Relaxed structures from a DFT study of atomic H adsorbed on Si-terminated CoSi2(111) precovered with 3.6 CO per nm²

They can include metastable forms and reference structures, such as a clean host or a free molecule. Learned potentials proposed many of the starting structures, and made any amorphous part.

A slab (C4Co36HO4Si72), relaxed in rev-vdW-DF2 with the first 54 atoms held:
117
Lattice="11.3475 0 0 -5.6737 9.8272 0 0 0 27.5" pbc="T T F"
Si 0 2.184 6
Si 3.783 2.184 6
Si 7.565 2.184 6
Si -1.891 5.46 6
Si 1.891 5.46 6
Si 5.674 5.46 6
Si -3.782 8.735 6
Si 0 8.735 6
Si 3.783 8.735 6
Co 1.891 1.092 6.772
Co 5.674 1.092 6.772
Co 9.456 1.092 6.772
Co 0 4.368 6.772
Co 3.783 4.368 6.772
Co 7.565 4.368 6.772
Co -1.891 7.643 6.772
Co 1.891 7.643 6.772
Co 5.674 7.643 6.772
Si 0 0 7.544
Si 3.783 0 7.544
Si 7.565 0 7.544
Si -1.891 3.276 7.544
Si 1.891 3.276 7.544
Si 5.674 3.276 7.544
Si -3.783 6.552 7.544
Si 0 6.552 7.544
Si 3.783 6.552 7.544
Si 1.891 1.092 9.088
Si 5.674 1.092 9.088
Si 9.456 1.092 9.088
Si 0 4.368 9.088
Si 3.783 4.368 9.088
Si 7.565 4.368 9.088
Si -1.891 7.643 9.088
Si 1.891 7.643 9.088
Si 5.674 7.643 9.088
Co 0 0 9.861
Co 3.783 0 9.861
Co 7.565 0 9.861
Co -1.891 3.276 9.861
Co 1.891 3.276 9.861
Co 5.674 3.276 9.861
Co -3.783 6.552 9.861
Co 0 6.552 9.861
Co 3.783 6.552 9.861
Si 0 2.184 10.633
Si 3.783 2.184 10.633
Si 7.565 2.184 10.633
Si -1.891 5.46 10.633
Si 1.891 5.46 10.633
Si 5.674 5.46 10.633
Si -3.782 8.735 10.633
Si 0 8.735 10.633
Si 3.783 8.735 10.633
Si -0.012 0.027 12.156
Si 3.75 0.006 12.16
Si 7.566 0 12.16
Si 1.898 3.273 12.153
Si 5.643 3.297 12.172
Si 9.441 3.265 12.171
Si 3.755 6.548 12.163
Si -3.785 6.563 12.177
Si -0.006 6.575 12.167
Co 7.532 2.182 12.949
Co -1.884 5.456 12.946
Co 3.787 8.733 12.948
Co 0.005 2.202 12.995
Co 3.771 2.177 13.019
Co 1.871 5.453 12.966
Co 5.649 5.485 12.973
Co -3.817 8.756 12.997
Co -0.014 8.765 12.952
Si 1.874 1.101 13.737
Si 5.663 1.098 13.707
Si 9.435 1.098 13.683
Si -0.011 4.378 13.706
Si 3.765 4.378 13.726
Si 7.552 4.376 13.681
Si -1.905 7.649 13.685
Si 1.877 7.654 13.684
Si 5.652 7.655 13.716
Si 7.497 2.165 15.228
Si -1.862 5.446 15.223
Si 1.827 5.482 15.229
Si 3.78 8.72 15.215
Si 0.003 8.793 15.223
Si -0.045 2.215 15.259
Si 3.79 2.162 15.289
Si 5.647 5.519 15.252
Si -3.842 8.749 15.276
Co 9.419 1.101 16.007
Co 7.551 4.384 15.994
Co -1.911 7.655 15.997
Co 1.868 7.656 16.021
Co 3.772 4.392 16.126
Co 1.863 1.113 16.38
Co 5.644 1.113 16.389
Co -0.017 4.374 16.357
Co 5.663 7.663 16.364
Si 11.223 0.062 16.645
Si 9.339 3.24 16.642
Si 1.909 3.32 16.573
Si 5.71 3.381 16.637
Si -3.705 6.504 16.638
Si 3.688 6.573 16.639
Si -0.028 6.665 16.644
Si -1.907 9.729 16.644
Si 1.947 9.79 16.661
H 3.095 3.995 17.564
C 1.878 1.136 18.123
C 5.657 1.139 18.132
C -0.033 4.37 18.098
C 5.731 7.619 18.106
O 1.89 1.163 19.285
O 5.656 1.155 19.294
O -0.026 4.361 19.261
O 5.761 7.603 19.268

A slab (C4Co36HO4Si72), relaxed in rev-vdW-DF2 with the first 54 atoms held:
117
Lattice="11.3475 0 0 -5.6737 9.8272 0 0 0 27.5" pbc="T T F"
Si 0 2.184 6
Si 3.783 2.184 6
Si 7.565 2.184 6
Si -1.891 5.46 6
Si 1.891 5.46 6
Si 5.674 5.46 6
Si -3.782 8.735 6
Si 0 8.735 6
Si 3.783 8.735 6
Co 1.891 1.092 6.772
Co 5.674 1.092 6.772
Co 9.456 1.092 6.772
Co 0 4.368 6.772
Co 3.783 4.368 6.772
Co 7.565 4.368 6.772
Co -1.891 7.643 6.772
Co 1.891 7.643 6.772
Co 5.674 7.643 6.772
Si 0 0 7.544
Si 3.783 0 7.544
Si 7.565 0 7.544
Si -1.891 3.276 7.544
Si 1.891 3.276 7.544
Si 5.674 3.276 7.544
Si -3.783 6.552 7.544
Si 0 6.552 7.544
Si 3.783 6.552 7.544
Si 1.891 1.092 9.088
Si 5.674 1.092 9.088
Si 9.456 1.092 9.088
Si 0 4.368 9.088
Si 3.783 4.368 9.088
Si 7.565 4.368 9.088
Si -1.891 7.643 9.088
Si 1.891 7.643 9.088
Si 5.674 7.643 9.088
Co 0 0 9.861
Co 3.783 0 9.861
Co 7.565 0 9.861
Co -1.891 3.276 9.861
Co 1.891 3.276 9.861
Co 5.674 3.276 9.861
Co -3.783 6.552 9.861
Co 0 6.552 9.861
Co 3.783 6.552 9.861
Si 0 2.184 10.633
Si 3.783 2.184 10.633
Si 7.565 2.184 10.633
Si -1.891 5.46 10.633
Si 1.891 5.46 10.633
Si 5.674 5.46 10.633
Si -3.782 8.735 10.633
Si 0 8.735 10.633
Si 3.783 8.735 10.633
Si 0.004 0.016 12.172
Si 3.755 0 12.16
Si 1.895 3.275 12.158
Si 5.662 3.302 12.161
Si 9.427 3.293 12.172
Si 3.754 6.549 12.163
Si 7.566 6.545 12.161
Si -0.007 6.58 12.161
Si 1.88 9.815 12.171
Co -0.014 2.213 12.945
Co 7.533 2.182 12.948
Co 3.788 8.73 12.948
Co 3.788 2.188 12.962
Co -1.881 5.481 12.999
Co 1.869 5.453 12.965
Co 5.65 5.482 12.969
Co -3.793 8.718 12.998
Co -0.032 8.756 13.006
Si 1.876 1.102 13.684
Si 5.659 1.105 13.711
Si 9.439 1.098 13.678
Si -0.009 4.376 13.707
Si 3.766 4.373 13.711
Si 7.549 4.374 13.686
Si 5.657 7.649 13.713
Si -1.906 7.653 13.741
Si 1.881 7.651 13.693
Si -0.052 2.234 15.21
Si 3.807 2.201 15.227
Si 7.503 2.164 15.227
Si 1.855 5.432 15.23
Si 5.621 5.5 15.239
Si 3.81 8.732 15.225
Si -1.864 5.467 15.278
Si -3.827 8.721 15.276
Si -0.033 8.792 15.286
Co 1.864 1.116 15.995
Co 9.428 1.102 16
Co 7.551 4.38 15.998
Co 1.875 7.655 16.012
Co 3.769 4.383 16.132
Co 5.649 1.11 16.385
Co -0.013 4.378 16.37
Co -1.913 7.663 16.388
Co 5.661 7.663 16.365
Si -0.029 0.126 16.642
Si 3.669 0.08 16.637
Si 1.906 3.215 16.619
Si 9.35 3.227 16.642
Si 5.702 3.374 16.643
Si 7.542 6.459 16.632
Si 0.069 6.61 16.632
Si 3.69 6.56 16.638
Si 1.966 9.794 16.652
H 3.135 3.947 17.553
C 5.692 1.074 18.128
C -0.021 4.332 18.111
C -1.918 7.663 18.134
C 5.669 7.706 18.108
O 5.707 1.058 19.29
O -0.015 4.312 19.273
O -1.92 7.663 19.296
O 5.677 7.724 19.27

A slab (C4Co36HO4Si72), relaxed in rev-vdW-DF2 with the first 54 atoms held:
117
Lattice="11.3475 0 0 -5.6737 9.8272 0 0 0 27.5" pbc="T T F"
Si 0 2.184 6
Si 3.783 2.184 6
Si 7.565 2.184 6
Si -1.891 5.46 6
Si 1.891 5.46 6
Si 5.674 5.46 6
Si -3.782 8.735 6
Si 0 8.735 6
Si 3.783 8.735 6
Co 1.891 1.092 6.772
Co 5.674 1.092 6.772
Co 9.456 1.092 6.772
Co 0 4.368 6.772
Co 3.783 4.368 6.772
Co 7.565 4.368 6.772
Co -1.891 7.643 6.772
Co 1.891 7.643 6.772
Co 5.674 7.643 6.772
Si 0 0 7.544
Si 3.783 0 7.544
Si 7.565 0 7.544
Si -1.891 3.276 7.544
Si 1.891 3.276 7.544
Si 5.674 3.276 7.544
Si -3.783 6.552 7.544
Si 0 6.552 7.544
Si 3.783 6.552 7.544
Si 1.891 1.092 9.088
Si 5.674 1.092 9.088
Si 9.456 1.092 9.088
Si 0 4.368 9.088
Si 3.783 4.368 9.088
Si 7.565 4.368 9.088
Si -1.891 7.643 9.088
Si 1.891 7.643 9.088
Si 5.674 7.643 9.088
Co 0 0 9.861
Co 3.783 0 9.861
Co 7.565 0 9.861
Co -1.891 3.276 9.861
Co 1.891 3.276 9.861
Co 5.674 3.276 9.861
Co -3.783 6.552 9.861
Co 0 6.552 9.861
Co 3.783 6.552 9.861
Si 0 2.184 10.633
Si 3.783 2.184 10.633
Si 7.565 2.184 10.633
Si -1.891 5.46 10.633
Si 1.891 5.46 10.633
Si 5.674 5.46 10.633
Si -3.782 8.735 10.633
Si 0 8.735 10.633
Si 3.783 8.735 10.633
Si 0 0.016 12.181
Si 3.769 0.022 12.168
Si -1.896 3.302 12.169
Si 1.859 3.275 12.165
Si 5.685 3.269 12.163
Si 0.006 6.543 12.168
Si 7.552 6.539 12.179
Si 3.754 6.565 12.179
Si 1.869 9.821 12.172
Co 3.78 2.217 12.932
Co 7.578 2.177 12.939
Co 5.644 5.442 12.935
Co -0.032 8.728 12.943
Co -0.035 2.203 12.999
Co 1.88 5.439 12.997
Co -1.881 5.48 12.995
Co -3.779 8.732 12.95
Co 3.768 8.763 12.953
Si 1.886 1.101 13.661
Si 5.662 1.099 13.676
Si 9.444 1.097 13.749
Si 3.77 4.372 13.724
Si 7.551 4.371 13.686
Si 5.66 7.644 13.656
Si -1.908 7.656 13.735
Si 1.876 7.654 13.695
Si -0.015 4.372 13.765
Si 3.793 2.24 15.205
Si 7.556 2.159 15.207
Si 5.605 5.436 15.217
Si -0.068 8.749 15.217
Si -0.05 2.164 15.296
Si 1.893 5.441 15.283
Si -1.901 5.513 15.279
Si -3.789 8.737 15.254
Si 3.781 8.804 15.253
Co 1.893 1.112 15.933
Co 5.65 7.632 15.929
Co 5.654 1.107 15.999
Co 7.536 4.376 15.995
Co 1.87 7.66 16
Co 9.433 1.107 16.314
Co -1.918 7.655 16.348
Co -0.025 4.38 16.365
Co 3.762 4.384 16.354
Si 3.761 0.12 16.632
Si 1.886 3.169 16.63
Si 9.337 3.334 16.614
Si 7.433 6.515 16.626
Si 0.066 6.63 16.645
Si 3.779 6.675 16.63
Si 1.776 9.788 16.64
Si 5.737 3.234 16.654
Si -5.579 9.763 16.806
C 9.347 1.128 18.058
C -0.021 4.362 18.116
C 3.774 4.44 18.099
C -2.007 7.674 18.095
H -5.412 9.676 18.296
O 9.283 1.161 19.218
O -0.024 4.351 19.277
O 3.771 4.469 19.26
O -2.049 7.68 19.256

A slab (C4Co36HO4Si72), relaxed in rev-vdW-DF2 with the first 54 atoms held:
117
Lattice="11.3475 0 0 -5.6737 9.8272 0 0 0 27.5" pbc="T T F"
Si 0 2.184 6
Si 3.783 2.184 6
Si 7.565 2.184 6
Si -1.891 5.46 6
Si 1.891 5.46 6
Si 5.674 5.46 6
Si -3.782 8.735 6
Si 0 8.735 6
Si 3.783 8.735 6
Co 1.891 1.092 6.772
Co 5.674 1.092 6.772
Co 9.456 1.092 6.772
Co 0 4.368 6.772
Co 3.783 4.368 6.772
Co 7.565 4.368 6.772
Co -1.891 7.643 6.772
Co 1.891 7.643 6.772
Co 5.674 7.643 6.772
Si 0 0 7.544
Si 3.783 0 7.544
Si 7.565 0 7.544
Si -1.891 3.276 7.544
Si 1.891 3.276 7.544
Si 5.674 3.276 7.544
Si -3.783 6.552 7.544
Si 0 6.552 7.544
Si 3.783 6.552 7.544
Si 1.891 1.092 9.088
Si 5.674 1.092 9.088
Si 9.456 1.092 9.088
Si 0 4.368 9.088
Si 3.783 4.368 9.088
Si 7.565 4.368 9.088
Si -1.891 7.643 9.088
Si 1.891 7.643 9.088
Si 5.674 7.643 9.088
Co 0 0 9.861
Co 3.783 0 9.861
Co 7.565 0 9.861
Co -1.891 3.276 9.861
Co 1.891 3.276 9.861
Co 5.674 3.276 9.861
Co -3.783 6.552 9.861
Co 0 6.552 9.861
Co 3.783 6.552 9.861
Si 0 2.184 10.633
Si 3.783 2.184 10.633
Si 7.565 2.184 10.633
Si -1.891 5.46 10.633
Si 1.891 5.46 10.633
Si 5.674 5.46 10.633
Si -3.782 8.735 10.633
Si 0 8.735 10.633
Si 3.783 8.735 10.633
Si 11.323 0.007 12.149
Si 7.564 0.02 12.173
Si 1.891 3.281 12.166
Si 5.644 3.29 12.166
Si 9.439 3.265 12.171
Si -3.796 6.576 12.154
Si -0.03 6.569 12.178
Si 3.781 6.55 12.158
Si -1.913 9.822 12.161
Co -1.926 5.457 12.949
Co 1.876 5.475 12.922
Co 0.002 2.181 12.953
Co 3.768 2.168 12.997
Co 7.53 2.204 13.001
Co 5.68 5.478 12.995
Co 3.777 8.729 12.967
Co -3.822 8.756 12.996
Co -0.006 8.762 12.969
Si 1.87 1.102 13.715
Si 5.656 1.1 13.737
Si 9.442 1.1 13.694
Si -0.018 4.377 13.678
Si 3.761 4.378 13.685
Si 7.551 4.378 13.721
Si -1.91 7.651 13.682
Si 1.875 7.65 13.703
Si 5.653 7.653 13.711
Si 0.022 2.202 15.223
Si -1.927 5.441 15.228
Si 1.84 5.491 15.175
Si 0.001 8.749 15.248
Si 3.778 8.707 15.232
Si 3.726 2.17 15.276
Si 7.525 2.218 15.288
Si 5.694 5.495 15.265
Si -3.864 8.774 15.267
Co 9.432 1.103 16.014
Co -0.026 4.386 16.012
Co 3.754 4.39 15.999
Co -1.932 7.659 15.991
Co 1.855 7.664 16.115
Co 1.867 1.112 16.381
Co 5.639 1.111 16.372
Co 7.54 4.375 16.38
Co 5.634 7.651 16.389
Si 7.617 0.004 16.626
Si 11.238 0.068 16.647
Si 5.556 3.345 16.628
Si 3.699 6.491 16.623
Si -3.723 6.609 16.642
Si -0.07 6.551 16.626
Si -1.921 9.736 16.63
Si -1.815 3.241 16.656
Si 1.859 3.411 16.655
H 2.468 7.214 17.547
C 5.655 1.096 18.118
C 1.906 1.168 18.125
C 7.572 4.309 18.124
C 5.594 7.608 18.131
O 5.659 1.087 19.28
O 1.929 1.196 19.286
O 7.582 4.273 19.285
O 5.565 7.585 19.292

A slab (C4Co36HO4Si72), relaxed in rev-vdW-DF2 with the first 54 atoms held:
117
Lattice="11.3475 0 0 -5.6737 9.8272 0 0 0 27.5" pbc="T T F"
Si 0 2.184 6
Si 3.783 2.184 6
Si 7.565 2.184 6
Si -1.891 5.46 6
Si 1.891 5.46 6
Si 5.674 5.46 6
Si -3.782 8.735 6
Si 0 8.735 6
Si 3.783 8.735 6
Co 1.891 1.092 6.772
Co 5.674 1.092 6.772
Co 9.456 1.092 6.772
Co 0 4.368 6.772
Co 3.783 4.368 6.772
Co 7.565 4.368 6.772
Co -1.891 7.643 6.772
Co 1.891 7.643 6.772
Co 5.674 7.643 6.772
Si 0 0 7.544
Si 3.783 0 7.544
Si 7.565 0 7.544
Si -1.891 3.276 7.544
Si 1.891 3.276 7.544
Si 5.674 3.276 7.544
Si -3.783 6.552 7.544
Si 0 6.552 7.544
Si 3.783 6.552 7.544
Si 1.891 1.092 9.088
Si 5.674 1.092 9.088
Si 9.456 1.092 9.088
Si 0 4.368 9.088
Si 3.783 4.368 9.088
Si 7.565 4.368 9.088
Si -1.891 7.643 9.088
Si 1.891 7.643 9.088
Si 5.674 7.643 9.088
Co 0 0 9.861
Co 3.783 0 9.861
Co 7.565 0 9.861
Co -1.891 3.276 9.861
Co 1.891 3.276 9.861
Co 5.674 3.276 9.861
Co -3.783 6.552 9.861
Co 0 6.552 9.861
Co 3.783 6.552 9.861
Si 0 2.184 10.633
Si 3.783 2.184 10.633
Si 7.565 2.184 10.633
Si -1.891 5.46 10.633
Si 1.891 5.46 10.633
Si 5.674 5.46 10.633
Si -3.782 8.735 10.633
Si 0 8.735 10.633
Si 3.783 8.735 10.633
Si 3.749 0.02 12.17
Si -1.899 3.298 12.167
Si 1.863 3.271 12.161
Si 5.671 3.29 12.176
Si 0.001 6.549 12.162
Si 3.772 6.578 12.155
Si 7.528 6.558 12.161
Si -5.668 9.824 12.155
Si 1.877 9.815 12.172
Co 7.572 2.181 12.945
Co -1.909 5.49 12.947
Co 1.895 5.456 12.948
Co -0.033 8.731 12.943
Co -0.022 2.176 12.969
Co 3.76 2.211 12.965
Co 5.637 5.481 13.009
Co -3.798 8.73 13.02
Co 3.789 8.753 13
Si 1.877 1.105 13.728
Si 5.66 1.1 13.676
Si 9.444 1.101 13.711
Si -0.017 4.38 13.679
Si 3.76 4.378 13.716
Si 7.552 4.373 13.689
Si 1.874 7.648 13.684
Si -1.905 7.65 13.708
Si 5.655 7.655 13.737
Si -0.059 2.207 15.238
Si 3.759 2.248 15.239
Si 7.584 2.17 15.223
Si 1.888 5.439 15.217
Si -1.898 5.519 15.217
Si -0.045 8.706 15.21
Si 5.605 5.468 15.291
Si -3.78 8.715 15.293
Si 3.761 8.774 15.276
Co 5.649 1.099 15.987
Co -0.033 4.391 16.006
Co 7.54 4.376 16.003
Co 1.866 7.65 16.006
Co 1.857 1.115 16.131
Co 9.425 1.105 16.362
Co 3.757 4.37 16.387
Co -1.919 7.673 16.368
Co 5.647 7.658 16.416
Si 0.013 0.053 16.607
Si 3.816 0.092 16.619
Si 5.744 3.221 16.642
Si 1.764 3.294 16.65
Si -1.917 3.395 16.647
Si 7.552 6.453 16.647
Si 1.766 9.787 16.64
Si 0.056 6.518 16.654
Si 3.66 6.601 16.654
H 2.555 0.79 17.547
C 9.358 1.129 18.105
C 3.816 4.319 18.129
C -1.914 7.727 18.108
C 5.642 7.654 18.161
O 9.33 1.137 19.267
O 3.841 4.294 19.291
O 5.642 7.66 19.322
O -1.924 7.765 19.27

A slab (C4Co36O4Si72), relaxed in rev-vdW-DF2 with the first 54 atoms held:
116
Lattice="11.3475 0 0 -5.6737 9.8272 0 0 0 27.5" pbc="T T F"
Si 0 2.184 6
Si 3.783 2.184 6
Si 7.565 2.184 6
Si -1.891 5.46 6
Si 1.891 5.46 6
Si 5.674 5.46 6
Si -3.782 8.735 6
Si 0 8.735 6
Si 3.783 8.735 6
Co 1.891 1.092 6.772
Co 5.674 1.092 6.772
Co 9.456 1.092 6.772
Co 0 4.368 6.772
Co 3.783 4.368 6.772
Co 7.565 4.368 6.772
Co -1.891 7.643 6.772
Co 1.891 7.643 6.772
Co 5.674 7.643 6.772
Si 0 0 7.544
Si 3.783 0 7.544
Si 7.565 0 7.544
Si -1.891 3.276 7.544
Si 1.891 3.276 7.544
Si 5.674 3.276 7.544
Si -3.783 6.552 7.544
Si 0 6.552 7.544
Si 3.783 6.552 7.544
Si 1.891 1.092 9.088
Si 5.674 1.092 9.088
Si 9.456 1.092 9.088
Si 0 4.368 9.088
Si 3.783 4.368 9.088
Si 7.565 4.368 9.088
Si -1.891 7.643 9.088
Si 1.891 7.643 9.088
Si 5.674 7.643 9.088
Co 0 0 9.861
Co 3.783 0 9.861
Co 7.565 0 9.861
Co -1.891 3.276 9.861
Co 1.891 3.276 9.861
Co 5.674 3.276 9.861
Co -3.783 6.552 9.861
Co 0 6.552 9.861
Co 3.783 6.552 9.861
Si 0 2.184 10.633
Si 3.783 2.184 10.633
Si 7.565 2.184 10.633
Si -1.891 5.46 10.633
Si 1.891 5.46 10.633
Si 5.674 5.46 10.633
Si -3.782 8.735 10.633
Si 0 8.735 10.633
Si 3.783 8.735 10.633
Si 0.005 0.015 12.176
Si 3.769 0.024 12.167
Si -1.9 3.305 12.162
Si 1.858 3.274 12.162
Si 5.677 3.275 12.167
Si 0.004 6.546 12.161
Si 7.552 6.539 12.177
Si 3.754 6.568 12.177
Si 1.865 9.824 12.167
Co 3.769 2.212 12.946
Co 7.573 2.181 12.946
Co 5.642 5.455 12.949
Co -3.775 8.731 12.947
Co -0.03 8.731 12.947
Co 3.77 8.764 12.948
Co -0.034 2.203 12.998
Co 1.878 5.442 12.996
Co -1.883 5.478 12.998
Si 1.88 1.098 13.69
Si 5.659 1.101 13.682
Si 9.438 1.101 13.723
Si 3.768 4.373 13.722
Si 7.549 4.374 13.691
Si -1.903 7.654 13.721
Si 1.876 7.654 13.691
Si 5.66 7.652 13.685
Si -0.015 4.376 13.751
Si 3.783 2.234 15.218
Si 7.559 2.157 15.218
Si 5.603 5.448 15.23
Si -3.761 8.722 15.229
Si -0.069 8.754 15.219
Si 3.759 8.801 15.23
Si -0.062 2.19 15.279
Si 1.891 5.444 15.279
Si -1.903 5.509 15.28
Co 1.869 1.101 16.002
Co 5.649 1.107 16.008
Co 7.534 4.38 16.003
Co 1.869 7.663 16.003
Co 5.65 7.658 15.997
Co 9.435 1.105 16.356
Co -0.026 4.382 16.379
Co 3.754 4.386 16.358
Co -1.919 7.654 16.359
Si 1.877 3.181 16.637
Si 9.333 3.333 16.635
Si 7.44 6.516 16.642
Si 0.064 6.63 16.638
Si 3.767 6.677 16.642
Si -5.606 9.778 16.645
Si 3.762 0.115 16.651
Si 5.733 3.237 16.654
Si 1.777 9.793 16.652
C 9.456 1.066 18.101
C -0.027 4.381 18.127
C 3.774 4.439 18.102
C -1.981 7.66 18.103
O 9.466 1.054 19.263
O -0.028 4.381 19.289
O 3.776 4.465 19.264
O -2.01 7.659 19.265
